Relaxed crystal structures

Cu9SbAs2S12 (I-42m), relaxed in r2SCAN:
{"group": "I-42m", "cell": {"a": 5.293, "c": 31.741}, "sites": [["Cu", "2a", 0, 0, 0], ["Cu", "4d", 0, 0.5, 0.25], ["Cu", "4e", 0, 0, 0.3316], ["Cu", "8h", 0, 0.5, 0.0863], ["Sb", "2b", 0, 0, 0.5], ["As", "4e", 0, 0, 0.1678], ["S", "8i", 0.2391, 0.2391, 0.0452], ["S", "8i", 0.2463, 0.2463, 0.2095], ["S", "8i", 0.251, 0.251, 0.3732]]}

K3SbSeS3 (R3c), relaxed in r2SCAN:
{"group": "R3c", "cell": {"a": 11.052, "c": 13.776}, "sites": [["K", "18b", 0.0186, 0.4704, 0], ["Sb", "6a", 0, 0, 0.0143], ["Se", "6a", 0, 0, 0.1957], ["S", "18b", 0.1953, 0.4375, 0.6223]]}

ScSbS3 (P21/m), relaxed in r2SCAN:
{"group": "P2_1/m", "cell": {"a": 6.841, "b": 3.761, "c": 9.388, "beta": 90.51}, "sites": [["Sc", "2e", 0.0672, 0.25, 0.1729], ["Sb", "2e", 0.4196, 0.25, 0.8049], ["S", "2e", 0.0947, 0.25, 0.6798], ["S", "2e", 0.4029, 0.25, 0.3277], ["S", "2e", 0.7881, 0.25, 0.9872]]}

ScSbS3 (Pnma), relaxed in r2SCAN:
{"group": "Pnma", "cell": {"a": 9.47, "b": 3.764, "c": 13.281}, "sites": [["Sc", "4c", 0.1522, 0.25, 0.0391], ["Sb", "4c", 0.0442, 0.25, 0.6524], ["S", "4c", 0.1654, 0.25, 0.4838], ["S", "4c", 0.2958, 0.25, 0.21], ["S", "4c", 0.4951, 0.25, 0.6129]]}

Na3Ca2SbS6 (C2/m), relaxed in r2SCAN:
{"group": "C2/m", "cell": {"a": 6.862, "b": 11.892, "c": 6.975, "beta": 109.3}, "sites": [["Na", "2a", 0, 0, 0], ["Na", "4g", 0, 0.3365, 0], ["Ca", "4h", 0, 0.1673, 0.5], ["Sb", "2d", 0, 0.5, 0.5], ["S", "4i", 0.272, 0, 0.7199], ["S", "8j", 0.2272, 0.3484, 0.7272]]}

Cs2SnSb2S6 (P-3), relaxed in r2SCAN:
{"group": "P-3", "cell": {"a": 6.987, "c": 8.039}, "sites": [["Cs", "2d", "1/3", "2/3", 0.4204], ["Sn", "1a", 0, 0, 0], ["Sb", "2d", "1/3", "2/3", 0.9568], ["S", "6g", 0.1123, 0.3278, 0.7976]]}

K3SbSeS3 (Cmc21), relaxed in r2SCAN:
{"group": "Cmc2_1", "cell": {"a": 10.703, "b": 11.5, "c": 7.828}, "sites": [["K", "4a", 0, 0.285, 0.547], ["K", "8b", 0.2237, 0.9735, 1.0134], ["Sb", "4a", 0, 0.2455, 0.0419], ["Se", "4a", 0, 0.4349, 0.1995], ["S", "4a", 0, 0.0889, 0.2369], ["S", "8b", 0.1784, 0.2313, 0.8683]]}
